Relaxed structures: amorphous SiO2/HfO2 with an oxide layer of 75% Ga and 25% Ce

Each slab has the added oxide between SiO2 below and HfO2 above. Learned potentials melted, quenched and relaxed it. DFT then relaxed only its middle, for up to 12 steps.

A slab (Ce2Ga6Hf24O109Si24), relaxed in r2SCAN:
165
Lattice="10.5 0 0 0 10.5 0 0 0 29" pbc="T T F"
O 6.931 1.698 5.251
O 6.355 4.455 5.481
O 7.755 9.486 5.476
O 8.863 3.273 5.6
O 6.727 7.056 5.75
O 9.401 7.14 5.838
Si 7.271 3.165 5.895
Si 6.895 0.259 6.053
O 0.881 2.665 6.088
Si 8.002 7.991 6.137
O 5.298 10.439 6.055
O 4.234 6.1 6.165
Si 5.842 5.8 6.296
O 1.516 6.285 6.304
O 3.029 1.208 6.673
Si 10.006 3.238 6.738
O 3.01 3.944 6.696
Si 10.464 6.344 6.845
Si 2.876 5.554 6.889
Si 2.219 2.569 7.007
O 10.113 4.796 7.183
Si 4.367 0.51 7.259
O 7.133 3.147 7.508
O 7.339 0.576 7.612
O 8.03 8.326 7.722
O 6.109 5.636 7.883
O 9.803 2.257 8.056
O 5.075 1.674 8.161
O 4.183 9.731 8.221
O 10.271 7.116 8.268
Si 6.678 1.872 8.379
O 2.779 5.827 8.489
O 1.797 2.549 8.587
Si 8.895 7.682 8.927
Si 0.368 2.032 9.257
Si 6.371 6.301 9.313
O 5.569 7.712 9.367
O 7.961 6.5 9.54
Si 4.753 9.085 9.598
O 0.53 0.507 9.784
O 7.192 2.028 9.898
O 0.805 5.03 10.021
Si 2.361 5.427 9.967
O 9.168 8.693 10.122
O 3.39 4.294 10.437
O 5.884 5.228 10.388
O 3.479 8.799 10.504
O 5.599 10.097 10.534
O 10.262 2.81 10.568
O 2.453 6.564 11.14
Si 4.803 4.382 11.23
Si 0.198 4.199 11.274
O 1.126 8.873 11.339
Si 0.612 10.412 11.304
Si 6.747 2.281 11.445
O 5.23 2.836 11.381
Si 2.524 8.137 11.566
Si 8.882 8.864 11.712
O 7.32 8.893 12.033
O 9.644 10.273 12.013
O 9.614 5.061 12.124
Si 6.142 9.984 12.083
O 1.622 0.806 12.175
O 6.778 0.943 12.348
O 7.617 3.299 12.343
O 1.379 3.871 12.325
O 4.65 5.121 12.636
O 9.38 7.639 12.611
O 3 8.032 13.106
Si 9.822 6.252 13.25
O 5.176 9.614 13.291
Hf 1.534 2.21 13.525
Ce 2.806 5.633 13.572
O 0.828 6.352 13.735
O 10.184 2.394 14.184
O 2.88 3.584 14.241
Ce 8.218 3.4 14.379
Ga 4.311 8.487 14.38
O 8.931 5.79 14.547
O 4.778 6.748 14.949
O 2.55 1.466 15.174
O 0.349 10.471 15.797
O 8.171 1.918 15.902
O 2.745 5.587 15.887
O 3.607 9.19 15.932
Ga 2.149 10.414 16.045
Ga 10.028 1.543 16.088
Hf 2.675 3.364 16.241
Si 4.313 5.885 16.27
O 7.99 4.367 16.431
Ga 9.027 5.907 16.433
O 0.698 3.11 16.518
O 4.69 4.284 16.572
O 10.459 5.717 17.584
O 4.801 6.729 17.592
O 8.239 7.011 17.671
O 3.153 2.063 17.778
O 2.251 10.086 17.884
O 9.554 1.894 18.026
Hf 7.694 3.038 17.997
O 5.957 1.948 18.058
Hf 4.028 8.762 18.097
O 6.066 9.259 18.14
O 2.459 4.391 18.23
O 2.285 7.612 18.198
O 9.591 9.382 18.309
Hf 0.385 3.702 18.501
Ga 7.826 8.656 18.485
Hf 4.506 3.51 18.614
Ga 0.873 8.853 18.67
O 6.358 4.49 18.758
O 8.97 4.277 19.073
Hf 9.488 6.207 19.437
Hf 2.518 0.978 19.483
Hf 2.391 6.06 19.53
Hf 5.799 6.266 19.521
O 4.152 10.215 19.548
Hf 6.036 0.595 19.573
Hf 9.496 0.602 19.627
O 7.752 10.052 19.829
O 7.721 2.053 19.948
O 0.853 2.296 19.916
O 4.195 5.052 19.91
O 4.253 7.584 19.941
O 0.857 10.275 19.925
O 0.706 5.058 19.981
O 7.649 7.269 19.991
O 0.548 7.513 19.978
O 4.234 2.19 20.092
O 2.463 1.06 21.659
O 5.966 1.06 21.658
O 9.461 1.054 21.656
O 2.457 6.308 21.657
O 5.964 6.311 21.654
O 9.466 6.304 21.654
O 2.464 3.585 21.847
O 5.963 3.586 21.845
O 2.463 8.835 21.848
O 5.963 8.837 21.846
O 9.465 8.831 21.847
O 9.463 3.58 21.851
Hf 0.713 2.466 22.139
Hf 4.213 2.469 22.14
Hf 7.712 2.467 22.141
Hf 0.712 7.715 22.141
Hf 4.212 7.721 22.137
Hf 7.712 7.718 22.135
Hf 2.463 5.053 23.238
Hf 5.963 5.053 23.236
Hf 9.463 5.052 23.239
Hf 2.463 10.302 23.24
Hf 5.964 10.303 23.239
Hf 9.463 10.3 23.239
O 0.711 1.092 23.611
O 4.213 1.094 23.61
O 7.713 1.094 23.615
O 0.71 6.342 23.615
O 4.211 6.344 23.607
O 7.712 6.345 23.607
O 0.714 3.901 23.665
O 4.214 3.903 23.665
O 7.71 3.904 23.665
O 0.714 9.151 23.667
O 4.214 9.152 23.667
O 7.712 9.152 23.662

A slab (Ce2Ga6Hf24O109Si24), relaxed in r2SCAN:
165
Lattice="10.5 0 0 0 10.5 0 0 0 29" pbc="T T F"
O 0.493 5.216 5.159
O 2.573 7.153 5.346
O 10.473 7.84 5.601
O 10.097 2.412 5.762
Si 1.056 6.641 5.784
O 5.292 7.533 5.866
O 3.752 9.564 5.899
O 7.954 8.522 6.012
Si 0.107 3.94 6.151
O 7.368 5.939 6.226
Si 3.743 7.962 6.199
O 5.491 1.182 6.365
Si 6.806 7.455 6.482
O 10.063 10.273 6.489
O 2.925 1.389 6.638
Si 9.496 8.738 6.554
Si 4.159 0.345 6.791
O 8.011 1.134 6.899
Si 9.605 1.288 6.87
O 1.523 3.655 6.855
O 6.892 3.44 7.019
O 9.396 4.462 7.088
Si 6.64 1.864 7.296
Si 7.82 4.749 7.252
O 1.114 6.364 7.376
Si 2.595 2.684 7.528
O 3.906 3.559 7.847
O 3.295 7.754 7.763
O 6.683 7.696 8.094
O 9.544 8.254 8.115
O 5.128 5.672 8.315
O 4.412 10.347 8.327
O 10.08 1.79 8.364
Si 2.109 6.927 8.508
O 7.615 5.301 8.77
O 6.284 1.548 8.862
O 2.072 2.208 8.964
Si 4.027 4.717 8.968
Si 6.416 6.373 8.978
O 2.715 5.618 9.248
Si 10.489 8.755 9.414
O 0.602 10.265 9.396
Si 5.23 0.535 9.538
Si 0.679 1.415 9.474
O 1.334 7.854 9.52
O 4.557 4.161 10.375
O 4.249 1.356 10.516
O 5.964 9.936 10.473
O 6.314 6.659 10.56
O 9.789 8.368 10.84
O 0.166 1.919 10.892
Si 4.104 4.337 11.911
O 2.53 4.609 11.962
Si 4.037 1.45 12.11
Si 5.988 6.749 12.139
Si 5.895 9.684 12.072
O 0.902 6.619 12.225
Si 0.167 8.058 12.201
O 1.252 9.272 12.297
O 2.483 1.162 12.397
O 5.277 8.201 12.367
Ga 10.131 2.408 12.52
O 4.454 2.927 12.644
O 4.997 5.527 12.566
O 7.35 9.737 12.745
O 4.97 0.314 12.793
O 10.462 4.192 12.75
Si 1.274 5.157 12.828
O 7.271 6.69 13.144
Si 1.576 0.079 13.182
O 8.517 2.567 13.523
O 9.721 8.113 13.504
O 0.209 0.906 13.583
Hf 7.924 8.493 14.14
O 1.755 5.115 14.375
Ce 7.956 4.384 14.526
O 2.433 10.131 14.462
O 4.072 8.053 15.174
O 9.489 5.675 15.282
O 6.089 5.064 15.433
Ce 9.226 1.153 15.499
O 1.418 7.948 15.498
Si 2.712 8.908 15.485
Ga 0.558 4.551 15.586
O 7.083 10.288 15.568
O 10.318 2.904 15.678
O 7.049 7.64 15.711
O 4.574 2.239 15.802
O 9.204 9.115 15.897
Ga 5.97 1.153 16.09
O 7.428 2.493 16.058
Hf 5.273 6.939 16.202
Ga 4.936 3.908 16.375
Hf 10.256 7.337 16.373
O 3.944 5.448 16.834
O 2.937 9.598 16.923
O 0.862 5.515 17.121
Hf 7.671 9.082 17.43
O 8.907 0.906 17.672
O 8.698 7.38 17.789
O 5.801 7.982 17.881
O 6.199 0.612 17.951
O 5.808 3.682 18.022
O 8.814 3.994 18.037
Ga 2.43 5.702 18.026
O 0.59 7.948 18.11
Hf 7.583 2.52 18.291
O 1.169 0.708 18.434
Hf 2.037 9.25 18.635
O 2.815 4.074 18.849
O 3.077 7.252 18.78
Ga 2.039 2.283 19.012
O 8.711 9.427 19.276
O 3.719 1.907 19.487
Hf 9.899 0.61 19.61
Hf 5.13 0.497 19.71
Hf 4.716 3.883 19.686
Hf 9.718 7.55 19.666
Hf 4.843 7.714 19.687
O 3.681 9.549 19.712
Hf 9.695 4.381 19.795
O 8.706 2.236 19.934
O 0.636 5.848 20.046
O 5.393 5.792 20.047
O 8.578 5.942 20.088
O 6.088 2.364 20.17
O 0.69 2.534 20.179
O 6.112 9.28 20.234
O 0.645 9.36 20.233
O 4.779 0.604 21.837
O 10.03 0.601 21.833
O 4.779 4.108 21.84
O 10.031 4.103 21.829
O 4.778 7.604 21.84
O 10.028 7.602 21.83
O 2.059 0.601 22.037
O 7.309 0.6 22.023
O 2.06 4.099 22.034
O 7.309 4.101 22.025
O 2.059 7.603 22.035
O 7.306 7.598 22.031
Hf 0.946 2.35 22.319
Hf 6.194 2.35 22.315
Hf 6.192 5.848 22.323
Hf 0.947 5.851 22.315
Hf 0.945 9.35 22.318
Hf 6.194 9.351 22.317
Hf 3.533 0.601 23.425
Hf 8.78 0.598 23.415
Hf 3.532 4.1 23.426
Hf 8.782 4.098 23.414
Hf 3.532 7.601 23.427
Hf 8.783 7.597 23.416
O 7.636 2.348 23.838
O 4.829 2.354 23.791
O 10.077 2.353 23.789
O 7.637 5.846 23.844
O 10.078 5.848 23.786
O 2.386 5.851 23.846
O 4.829 5.851 23.801
O 10.078 9.347 23.789
O 2.388 9.351 23.85
O 4.831 9.353 23.796
O 7.637 9.351 23.839
O 2.386 2.351 23.851

A slab (Ce2Ga6Hf24O109Si24), relaxed in r2SCAN:
165
Lattice="10.5 0 0 0 10.5 0 0 0 29" pbc="T T F"
O 1.396 0.926 5.435
O 4.021 1.155 5.476
O 2.792 8.955 5.481
O 6.609 2.054 5.63
O 0.823 3.657 5.74
Si 2.76 0.124 5.895
O 9.337 1.757 5.882
O 4.261 6.503 5.932
O 4.731 3.863 6.005
Si 0.438 2.083 6.125
Si 5.057 2.26 6.163
O 1.676 6.366 6.329
Si 2.963 7.455 6.312
O 9.622 5.495 6.541
Si 7.914 2.068 6.635
Si 0.707 5.04 6.678
Si 5.08 5.308 6.73
O 6.716 5.609 6.742
O 8.079 3.522 7.339
Si 8.201 5.135 7.312
O 2.84 0.066 7.514
O 0.707 1.94 7.707
O 7.493 1.018 7.826
O 5.08 1.998 7.775
O 3.342 8.028 7.789
O 5.368 9.921 8.089
O 1.086 4.467 8.191
O 4.499 5.243 8.259
Si 3.788 9.513 8.282
Si 6.01 0.874 8.505
O 8.447 5.785 8.768
Si 0.792 3.009 8.91
O 9.945 2.545 9.768
Si 4.476 5.506 9.842
O 1.991 2.733 9.912
O 3.667 9.412 9.901
O 5.98 1.28 10.026
O 5.992 5.862 10.239
Si 9.108 6.263 10.207
O 9.528 7.836 10.183
O 0.089 10.369 10.267
O 3.582 6.725 10.391
O 1.511 8.148 10.448
O 4.059 4.142 10.608
Si 9.835 1.207 10.752
O 10.247 5.22 10.763
Si 3.07 8.204 10.823
Si 0.132 8.834 10.894
O 8.307 0.712 10.953
Si 2.966 3.088 11.134
Si 6.919 1.395 11.31
O 3.598 1.646 11.547
O 8.108 6.141 11.523
Si 6.497 6.295 11.709
O 7.152 2.959 11.753
O 10.255 1.904 12.162
O 5.9 7.697 12.175
O 6.028 0.649 12.449
O 2.103 3.705 12.374
O 3.287 8.531 12.415
Ce 9.933 3.93 12.473
O 0.121 8.973 12.493
Si 4.582 1.339 12.789
O 6.028 5.193 12.802
Si 6.394 3.653 13.084
O 4.97 2.872 13.26
Ga 4.768 8.109 13.53
O 3.864 0.441 13.898
O 7.54 3.565 14.19
Ga 2.311 3.787 14.214
O 0.407 3.752 14.349
Ce 1.403 9.3 14.251
O 0.349 0.575 14.646
O 6.454 8.261 14.721
O 3.203 5.153 14.854
O 3.676 7.684 14.959
O 0.262 7.57 15.062
O 8.067 0.875 15.226
O 2.401 2.44 15.5
Ga 7.201 9.864 15.456
O 8.18 6.512 15.57
Ga 7.344 2.491 15.75
Hf 4.04 1.098 15.844
Hf 0.362 2.114 15.825
O 5.492 2.319 15.77
Si 3.837 6.269 15.783
O 5.484 6.044 15.884
Si 6.697 7.121 15.915
Si 9.534 7.349 16.05
O 2.36 10.094 16.107
O 5.498 10.138 16.171
O 9.169 3.146 16.257
O 8.835 8.873 16.297
O 3.237 6.157 17.334
O 9.986 6.394 17.361
O 6.657 7.917 17.366
O 0.27 0.944 17.625
O 7.169 3.047 17.668
O 0.708 3.706 17.736
Hf 9.06 4.405 17.844
O 3.883 0.756 17.907
O 3.85 8.645 17.914
O 0.465 8.748 17.868
O 7.424 0.202 17.967
O 4.054 3.69 18.013
O 7.293 5.463 17.987
Hf 2.192 9.771 18.116
Hf 9.305 9.906 18.064
Hf 5.557 9.704 18.17
Ga 2.36 4.475 18.261
Ga 5.804 4.31 18.374
Hf 7.41 1.789 19.315
O 9.138 3.045 19.343
Hf 7.266 7.022 19.285
Hf 0.26 7.184 19.265
Hf 3.774 7.152 19.276
O 8.908 8.31 19.278
Hf 0.481 2.089 19.366
Hf 3.997 2.099 19.424
O 2.019 5.761 19.603
O 2.079 8.246 19.624
O 5.652 8.251 19.643
O 1.985 0.528 19.729
O 2.217 3.063 19.664
O 5.421 5.736 19.658
O 9.21 5.763 19.743
O 5.604 0.523 19.774
O 9.222 0.556 19.78
O 5.784 3.017 19.77
O 0.346 1.641 21.414
O 3.855 1.641 21.416
O 7.345 1.641 21.417
O 0.35 6.892 21.414
O 3.854 6.89 21.415
O 7.348 6.891 21.415
O 0.35 4.361 21.603
O 3.852 4.36 21.605
O 7.354 4.361 21.607
O 0.346 9.612 21.617
O 3.849 9.611 21.614
O 7.344 9.61 21.616
Hf 2.097 0.223 21.898
Hf 5.597 0.228 21.904
Hf 9.094 0.224 21.901
Hf 2.102 5.475 21.892
Hf 5.602 5.478 21.892
Hf 9.101 5.475 21.893
Hf 0.348 2.888 22.997
Hf 3.85 2.889 22.999
Hf 7.35 2.89 23.001
Hf 0.346 8.135 23.004
Hf 3.848 8.136 23.003
Hf 7.344 8.135 23.005
O 2.098 1.589 23.37
O 5.598 1.593 23.38
O 9.095 1.59 23.373
O 2.099 4.031 23.417
O 5.6 4.035 23.418
O 9.102 4.033 23.423
O 2.097 6.836 23.37
O 5.599 6.838 23.374
O 9.098 6.838 23.372
O 2.097 9.278 23.426
O 5.595 9.282 23.433
O 9.094 9.279 23.428

A slab (Ce2Ga6Hf24O109Si24), relaxed in r2SCAN:
165
Lattice="10.5 0 0 0 10.5 0 0 0 29" pbc="T T F"
O 1.267 0.123 5.292
O 0.49 7.967 5.396
O 6.557 0.323 5.486
O 2.345 2.781 5.464
O 9.202 10.196 5.533
O 3.813 0.568 5.604
O 9.549 5.747 5.785
Si 2.338 1.19 5.921
O 1.743 5.409 5.949
O 5.148 8.707 5.893
Si 0.176 9.542 5.864
O 7.135 4.186 6.11
Si 5.132 10.328 6.149
O 4.388 4.452 6.177
Si 0.481 6.482 6.182
O 7.004 6.656 6.205
Si 2.765 4.144 6.319
Si 7.849 10.387 6.417
Si 8.097 5.47 6.486
Si 6.256 7.944 6.824
Si 5.749 4.013 7
O 7.51 8.94 7.088
O 1.971 1.234 7.505
O 0.181 9.492 7.478
O 5.652 2.505 7.554
O 7.8 0.941 7.679
O 5.297 0.058 7.775
O 0.517 6.892 7.756
O 2.685 3.723 7.889
O 8.501 5.274 8.061
O 5.387 7.601 8.155
Si 6.307 1.23 8.326
O 5.978 4.854 8.391
Si 0.326 8.301 8.546
Si 2.272 2.344 8.635
Si 7.36 5.141 9.17
O 0.99 2.845 9.52
O 9.555 8.615 9.515
O 3.273 1.588 9.64
O 1.589 8.357 9.614
Si 5.77 7.439 9.717
O 6.211 1.311 9.941
O 7.105 6.524 9.947
O 10.28 0.729 10.089
O 7.746 3.953 10.182
O 6.199 8.862 10.314
O 4.563 6.804 10.589
Si 9.741 9.805 10.624
Si 0.392 2.055 10.804
Si 3.042 1.034 11.156
Si 1.783 8.748 11.203
O 8.324 10.136 11.239
O 2.926 9.912 11.253
O 5.508 4.507 11.442
Si 5.874 1.329 11.553
Si 6.998 3.921 11.61
Si 7.012 9.302 11.629
O 1.672 1.652 11.749
O 0.334 9.297 11.71
O 9.911 2.84 11.819
O 4.33 1.634 11.909
Si 4.605 5.784 11.859
O 6.867 2.432 12.192
O 3.122 5.243 12.182
O 2.132 7.576 12.262
O 6.103 10.437 12.331
O 7.824 4.83 12.669
O 7.402 8.181 12.69
O 0.564 5.431 12.935
Si 2.024 6.124 13.005
O 5.275 6.474 13.186
Ce 9.835 3.914 13.668
Ga 6.859 5.648 14.013
Ga 7.315 8.753 14.399
O 2.479 6.12 14.57
O 7.411 7.054 15.107
O 8.072 10.246 15.087
O 8.313 4.663 15.192
O 5.635 4.822 15.166
O 9.903 2.109 15.316
O 5.728 9.13 15.29
Ce 4.53 6.998 15.479
O 6.438 2.025 15.572
O 3.157 8.421 15.626
O 0.715 4.177 15.813
Ga 9.578 0.331 15.96
O 10.418 6.706 16.019
O 0.738 10.178 15.975
Ga 1.507 5.859 16.258
Ga 2.47 9.924 16.33
Hf 6.294 0.241 16.366
Hf 6.863 3.743 16.36
Si 10.348 3.052 16.585
O 4.135 0.472 16.712
Hf 8.653 6.596 16.722
O 3.286 6.008 17.117
O 8.897 3.444 17.307
O 8.607 8.463 17.268
O 8.424 0.723 17.498
O 6.638 5.628 17.459
O 0.691 2.312 17.747
O 6.525 2.6 18.208
O 2.464 9.742 18.221
O 6.41 9.691 18.188
O 1.15 5.866 18.297
Ga 3.523 0.794 18.455
O 3.417 2.607 18.814
O 8.707 6.023 18.781
Hf 8.507 9.511 18.91
Hf 8.547 2.315 19.049
Hf 3.19 6.052 19.13
O 4.843 7.351 19.275
O 10.066 0.281 19.366
Hf 6.615 5.945 19.396
O 4.829 4.763 19.534
Hf 1.397 2.699 19.581
O 10.065 8.11 19.625
O 10.064 3.714 19.746
Hf 1.064 9.466 19.674
O 4.803 0.633 19.805
Hf 5.331 2.794 19.758
Hf 10.409 5.925 19.752
Hf 5.49 9.187 19.798
O 7.606 0.827 20.133
O 7.299 4.07 20.12
O 2.236 7.671 20.138
O 7.263 8.015 20.074
O 2.044 0.826 20.188
O 2.179 4.478 20.177
O 0.913 2.539 21.76
O 6.16 2.545 21.766
O 0.905 6.043 21.764
O 6.157 6.039 21.751
O 0.906 9.533 21.766
O 6.16 9.534 21.759
O 3.438 2.537 21.959
O 8.686 2.541 21.954
O 3.431 6.038 21.953
O 8.684 6.041 21.963
O 3.434 9.537 21.954
O 8.685 9.542 21.967
Hf 2.322 0.787 22.245
Hf 7.573 0.791 22.25
Hf 2.321 4.288 22.243
Hf 7.57 4.291 22.244
Hf 2.317 7.788 22.248
Hf 7.572 7.79 22.244
Hf 4.906 2.538 23.349
Hf 10.157 2.541 23.343
Hf 4.907 6.038 23.336
Hf 4.906 9.535 23.341
Hf 10.155 6.04 23.351
Hf 10.158 9.539 23.353
O 0.951 0.79 23.716
O 6.199 0.787 23.717
O 0.95 4.291 23.716
O 6.2 4.295 23.716
O 0.949 7.79 23.726
O 6.199 7.785 23.712
O 3.759 0.786 23.772
O 9.011 0.797 23.778
O 3.759 4.289 23.77
O 9.008 4.288 23.773
O 3.759 7.788 23.768
O 9.007 7.791 23.778

A slab (Ce2Ga6Hf24O109Si24), relaxed in r2SCAN:
165
Lattice="10.5 0 0 0 10.5 0 0 0 29" pbc="T T F"
O 7.506 3.908 5.185
O 5.923 6.235 5.375
O 10.264 2.8 5.463
Si 6.281 4.722 5.946
Si 8.931 3.667 5.971
O 4.933 3.802 6.018
O 3.517 6.931 6.004
O 5.306 8.948 6.017
O 1.143 0.468 6.093
O 2.437 2.69 6.099
Si 5.055 7.336 6.241
O 4.754 1.205 6.311
O 9.44 5.187 6.281
Si 0.943 2.064 6.378
O 1.452 8.335 6.499
Si 3.985 2.627 6.648
O 1.377 5.684 6.824
Si 2.263 7.018 7.007
Si 4.836 10.209 6.975
Si 1.723 9.815 7.078
O 8.547 2.899 7.354
O 6.855 5.044 7.436
O 3.308 9.922 7.403
Si 10.419 5.594 7.502
O 5.298 7.05 7.828
O 0.447 2.175 7.948
O 3.798 2.827 8.252
O 10.167 6.987 8.279
O 5.816 10.239 8.281
Si 6.586 6.3 8.42
Si 9.658 3 8.533
O 7.691 7.498 8.485
O 1.031 9.946 8.499
O 2.628 7.058 8.587
O 10.247 4.505 8.685
Si 9.046 7.434 9.353
Si 6.108 0.344 9.797
Si 4.08 2.624 9.837
O 6.453 5.551 9.823
O 5.525 1.858 9.914
O 9.159 2.468 9.919
O 9.573 8.82 9.875
Si 0.493 9.566 9.953
O 7.696 0.369 10.175
Si 2.583 7.291 10.178
O 3.982 4.105 10.513
O 1.652 8.587 10.592
O 3.025 1.722 10.696
O 8.725 6.547 10.665
O 4.128 7.389 10.736
O 10.417 0.355 10.783
Si 8.987 1.138 10.8
O 1.998 5.933 10.855
O 5.403 9.931 10.974
Si 7.424 5.691 11.105
O 8.025 4.301 11.584
Si 2.917 4.786 11.567
O 1.954 3.628 12.14
O 6.401 6.418 12.137
Si 4.829 6.825 12.103
O 8.725 1.759 12.3
Si 2.579 2.091 12.259
O 3.873 5.629 12.633
Si 5.461 9.717 12.58
O 1.595 0.964 12.813
Si 8.329 3.313 12.81
O 4.876 8.176 13.06
O 3.881 2.361 13.189
O 6.912 10.011 13.161
O 6.915 3.071 13.528
O 4.337 10.438 13.498
O 9.478 3.803 13.803
O 9.602 9.415 13.768
Ga 0.767 10.233 13.836
O 1.89 8.764 14.139
Ce 8.068 0.552 14.631
Ga 3.667 9.003 14.573
Hf 4.189 1.565 14.971
O 8.829 6.548 15.037
O 10.47 0.829 15.203
Ga 6.384 3.403 15.222
Ga 9.313 8.245 15.204
O 1.024 5.716 15.319
O 6.284 1.457 15.429
O 2.36 1.854 15.547
Hf 9.735 4.895 15.466
Ga 1.703 7.345 15.554
O 4.665 3.492 15.894
O 3.521 7.659 15.915
O 7.942 9.296 15.971
O 3.995 10.216 15.991
O 7.823 4.066 16.055
Si 0.947 1.606 16.242
O 0.313 8.312 16.353
O 0.34 3.095 16.588
O 1.217 0.635 17.563
O 8.571 1.734 17.633
O 5.935 7.792 17.592
Hf 4.255 8.891 17.557
O 9.638 5.104 17.826
O 5.879 5.202 17.84
Hf 4.169 4.17 17.871
O 2.411 5.465 17.921
Hf 7.451 9.163 17.975
O 5.784 10.304 17.961
Ga 0.579 9.154 18.055
Ce 7.612 3.599 18.202
O 9.365 9.766 18.224
Hf 0.913 4.008 18.339
O 2.366 8.652 18.267
O 5.413 2.696 18.474
O 2.667 2.867 18.469
O 7.818 7.576 19.196
Hf 5.909 6.514 19.327
O 0.42 7.604 19.25
Hf 9.271 0.998 19.377
Hf 2.092 1.161 19.437
Hf 2.397 6.818 19.449
O 4.241 7.711 19.445
Hf 5.873 1.095 19.509
O 0.328 2.446 19.477
Hf 9.392 6.361 19.473
O 3.946 0.322 19.818
O 4.154 5.159 19.836
O 7.623 2.292 19.897
O 7.617 5.17 19.919
O 7.505 10.278 19.877
O 0.656 5.194 19.972
O 0.614 10.382 19.962
O 2.322 1.091 21.573
O 5.823 1.095 21.573
O 9.323 1.091 21.575
O 2.321 6.339 21.558
O 5.818 6.343 21.557
O 9.325 6.339 21.561
O 2.322 3.809 21.758
O 5.823 3.814 21.76
O 9.326 3.81 21.756
O 2.321 9.064 21.765
O 5.823 9.068 21.768
O 9.321 9.064 21.765
Hf 0.574 4.926 22.039
Hf 4.072 4.926 22.039
Hf 7.575 4.926 22.037
Hf 0.572 10.178 22.056
Hf 4.072 10.178 22.056
Hf 7.573 10.18 22.058
Hf 2.321 7.585 23.147
Hf 5.821 7.586 23.147
Hf 9.322 7.587 23.148
Hf 2.322 2.341 23.156
Hf 5.824 2.344 23.155
Hf 9.325 2.344 23.155
O 0.575 1.044 23.532
O 4.073 1.044 23.531
O 7.573 1.046 23.532
O 0.575 6.29 23.516
O 4.07 6.289 23.515
O 7.57 6.291 23.511
O 0.572 3.488 23.574
O 4.071 3.487 23.572
O 7.576 3.489 23.57
O 0.57 8.732 23.578
O 4.07 8.73 23.576
O 7.573 8.732 23.58
